Relaxed structures: SrInBi2

One point defect at a time was put into SrInBi2: Bi vacancy; Sr interstitial. The perfect cell has 32 atoms. Its lattice was held, and the atoms relaxed.

A neutral Bi vacancy in SrInBi2 (P4/mmm), 32-atom cell, relaxed in r2SCAN:
{"group": "Immm", "cell": {"a": 10.134, "b": 10.134, "c": 19.489}, "sites": [["Bi", "2a", 0, 0, 0], ["Bi", "2c", 0, 0, 0.5], ["Bi", "2d", 0, 0.5, 0], ["Bi", "4i", 0, 0, 0.2523], ["Bi", "4j", 0, 0.5, 0.254], ["Bi", "8k", 0.25, 0.25, 0.25], ["Bi", "8n", 0.2386, 0.2472, 0.5], ["In", "8l", 0, 0.2475, 0.1186], ["In", "8l", 0, 0.2483, 0.375], ["Sr", "8m", 0.2444, 0.5, 0.1259], ["Sr", "8m", 0.2488, 0, 0.1237]]}

A neutral Bi vacancy in SrInBi2 (P4/mmm), 32-atom cell, relaxed in PBEsol:
{"group": "Immm", "cell": {"a": 9.951, "b": 9.951, "c": 19.355}, "sites": [["Bi", "2a", 0, 0, 0], ["Bi", "2c", 0, 0, 0.5], ["Bi", "2d", 0, 0.5, 0], ["Bi", "4i", 0, 0, 0.2513], ["Bi", "4j", 0, 0.5, 0.2526], ["Bi", "8k", 0.25, 0.25, 0.25], ["Bi", "8n", 0.2458, 0.2481, 0.5], ["In", "8l", 0, 0.2483, 0.1232], ["In", "8l", 0, 0.2486, 0.3771], ["Sr", "8m", 0.2461, 0.5, 0.1256], ["Sr", "8m", 0.2497, 0.5, 0.3763]]}

A neutral Sr interstitial in SrInBi2 (P4/mmm), 32-atom cell, relaxed in r2SCAN:
{"group": "I4mm", "cell": {"a": 10.134, "c": 19.489}, "sites": [["Bi", "8d", 0, 0.2352, 0.3691], ["Bi", "8d", 0, 0.2361, 0.1213], ["Bi", "8d", 0, 0.2712, 0.611], ["Bi", "8d", 0, 0.2807, 0.8693], ["In", "2a", 0, 0, 0.2467], ["In", "2a", 0, 0, 0.6763], ["In", "2a", 0, 0, 0.8175], ["In", "2a", 0, 0, 0.9824], ["In", "4b", 0, 0.5, 0.2325], ["In", "4b", 0, 0.5, 0.4945], ["Sr", "2a", 0, 0, 0.4983], ["Sr", "8c", 0.2362, 0.2362, 0.9923], ["Sr", "8c", 0.2433, 0.2433, 0.7432]]}

A neutral Sr interstitial in SrInBi2 (P4/mmm), 32-atom cell, relaxed in PBEsol:
{"group": "I4mm", "cell": {"a": 9.951, "c": 19.355}, "sites": [["Bi", "8d", 0, 0.2379, 0.368], ["Bi", "8d", 0, 0.2391, 0.1209], ["Bi", "8d", 0, 0.2726, 0.6108], ["Bi", "8d", 0, 0.2811, 0.8697], ["In", "2a", 0, 0, 0.2454], ["In", "2a", 0, 0, 0.6763], ["In", "2a", 0, 0, 0.8168], ["In", "2a", 0, 0, 0.9857], ["In", "4b", 0, 0.5, 0.237], ["In", "4b", 0, 0.5, 0.4938], ["Sr", "2a", 0, 0, 0.4977], ["Sr", "8c", 0.2372, 0.2372, 0.9923], ["Sr", "8c", 0.2423, 0.2423, 0.7425]]}
